Relaxed point defects in MgGa2O4 (Imma)

Each is one defect in a periodic cell, named by the atoms that it adds and removes. Nearby atoms may have rearranged, and its site needn't be the most stable one. Unless it was free, the lattice is the bulk crystal's, which may come from another functional.

One interstitial H atom (Ga24HMg12O48, charge +1), loosely relaxed in r2SCAN:
85
Lattice="-2.9492 -8.7218 -4.1207 2.9492 -8.7218 4.1207 -5.8983 0 8.2413" pbc="T T T"
O -2.954 -8.81 -2.067
O -4.368 -10.191 -0.099
O -1.536 -10.168 -0.101
O -1.538 -4.366 -0.101
Mg -2.948 -11.639 -0.004
Mg -2.963 -8.723 -0.021
Mg -2.963 -5.802 -0.009
O -1.534 -13.079 0.098
O -4.368 -7.261 0.092
O -1.545 -7.268 0.055
Ga 0 -10.172 0.945
Ga 0.024 -15.979 0.963
Ga -0.01 -4.359 0.954
O -2.962 -14.463 2.038
O -2.955 -11.72 2.04
O -2.946 -8.63 2.04
Ga -4.432 -7.261 2.048
Ga -1.464 -7.274 1.967
O -2.964 -2.817 2.035
O -0.003 -14.441 2.065
Ga -1.473 -13.084 2.051
Ga 1.472 -13.071 2.058
O -0.009 -11.696 2.072
O -5.898 -8.631 2.06
O 0.002 -8.623 2.082
O -2.93 -5.916 2.061
O -0.031 -5.915 2.087
O 0.005 -2.838 2.08
Ga -1.46 -1.483 2.073
Ga -2.997 -10.192 3.122
Ga -2.954 -15.99 3.166
Ga -2.961 -4.359 3.158
O -4.482 -13.073 4.014
O -1.423 -13.049 4.012
O -7.315 -7.26 4.012
O -4.51 -7.256 4.013
O 1.438 -7.237 4.015
Mg -5.9 -11.626 4.124
Mg -0.001 -11.622 4.111
Mg 0.236 -8.758 4.11
Mg -5.911 -8.719 4.112
H -1.646 -8.472 4.099
O -1.517 -7.439 4.07
Mg -5.916 -5.796 4.109
Mg 0.027 -5.809 4.123
O -7.305 -10.175 4.221
O -4.484 -10.166 4.214
O 1.466 -10.233 4.223
O -1.435 -10.013 4.188
O -4.483 -4.356 4.215
O -1.425 -4.414 4.214
Ga -2.955 -13.074 5.069
Ga -2.951 -1.449 5.075
Ga -3.105 -7.224 5.181
Ga -4.422 -15.98 6.174
O -5.901 -14.606 6.169
O -2.947 -14.607 6.179
O -5.895 -11.541 6.174
O -2.933 -11.519 6.165
Ga -7.368 -10.175 6.181
Ga -4.431 -10.176 6.18
Ga -1.467 -10.152 6.197
O -5.894 -8.798 6.164
O -2.964 -8.79 6.2
O 0.019 -8.805 6.15
O -5.896 -5.723 6.164
O -2.967 -5.704 6.209
Ga -1.479 -4.356 6.179
Ga -4.439 -4.334 6.184
O -5.898 -2.983 6.161
O -2.949 -2.985 6.185
Ga -5.9 -13.073 7.289
Ga -5.899 -7.261 7.268
Ga -5.862 -1.459 7.271
O -4.367 -10.168 8.139
O -1.532 -10.162 8.141
O -4.377 -4.353 8.147
Mg -2.95 -11.622 8.229
O -4.371 -13.068 8.339
Mg -2.957 -8.718 8.253
O -4.373 -7.255 8.334
O -1.54 -7.263 8.334
Mg -2.951 -5.796 8.252
O -2.954 -8.63 10.3
Ga -4.41 -7.242 10.283

One interstitial H atom (Ga24HMg12O48, charge -1), loosely relaxed in r2SCAN:
85
Lattice="-2.9492 -8.7218 -4.1207 2.9492 -8.7218 4.1207 -5.8983 0 8.2413" pbc="T T T"
Ga -1.471 -10.179 -2.011
O -2.964 -8.799 -2.014
O -4.452 -10.179 -0.055
O -1.554 -10.179 -0.068
O -1.534 -4.39 -0.09
Mg -2.994 -11.624 0.028
Mg -2.994 -8.734 0.028
Mg -2.946 -5.818 0.002
O -1.541 -13.076 0.106
O -1.54 -7.282 0.106
O -4.359 -7.246 0.096
Ga -0.003 -16.014 0.957
Ga 0.003 -10.179 0.962
Ga -0.003 -4.346 0.957
O -2.929 -2.836 2.02
O -2.941 -14.463 2.06
O -0.002 -14.464 2.067
Ga -1.471 -13.081 2.064
O -2.94 -11.723 2.066
O -0.001 -11.723 2.06
O -2.94 -8.635 2.066
O 0 -8.636 2.06
O -5.829 -8.532 2.083
Ga -1.47 -7.277 2.064
Ga -4.414 -7.235 2.072
O -2.94 -5.895 2.059
O -0.002 -5.895 2.067
O -0.014 -2.837 2.107
Ga -1.471 -1.457 2.064
Ga -2.94 -16.014 3.169
Ga -2.946 -10.178 3.164
Ga -2.94 -4.345 3.169
O -4.474 -13.103 4.036
O -1.402 -13.075 4.021
O -7.317 -7.273 4.032
O -4.474 -7.255 4.037
O -1.402 -7.282 4.021
O 1.416 -7.247 4.03
Mg -5.895 -11.636 4.131
Mg 0.051 -11.623 4.099
Mg -5.895 -8.722 4.131
Mg 0.051 -8.735 4.099
Mg -5.895 -5.818 4.123
Mg 0.004 -5.818 4.123
O -4.477 -10.179 4.217
O -1.39 -10.179 4.194
O 1.509 -10.179 4.182
O -4.474 -4.364 4.214
O -1.409 -4.39 4.216
O -7.291 -10.179 4.346
Ga -2.941 -13.084 5.07
Ga -2.941 -7.274 5.07
Ga -3.095 -1.457 5.177
Ga -1.472 -10.179 6.137
O 0.02 -8.8 6.141
Ga -4.419 -15.984 6.184
O -5.893 -14.592 6.169
O -2.947 -14.591 6.199
O -5.886 -11.549 6.201
O -2.956 -11.549 6.166
Ga -4.42 -10.179 6.184
O -5.885 -8.809 6.201
O -2.956 -8.809 6.166
O -5.894 -5.767 6.169
O -2.946 -5.767 6.199
Ga -7.375 -4.402 6.175
Ga -4.42 -4.376 6.183
Ga -1.465 -4.402 6.192
O -5.96 -3.103 6.164
O -2.881 -3.104 6.203
H -4.421 -1.456 6.185
Ga -5.747 -1.456 7.19
Ga -5.901 -13.084 7.297
Ga -5.901 -7.275 7.297
O -1.552 -10.179 8.022
Mg -2.948 -11.637 8.236
O -4.365 -10.179 8.15
Mg -2.947 -8.721 8.235
Mg -2.946 -5.818 8.244
O -4.368 -4.364 8.153
O -4.368 -13.103 8.331
O -4.368 -7.255 8.33
O -1.524 -7.273 8.335
O -3.01 -8.534 10.283
Ga -4.426 -7.236 10.296
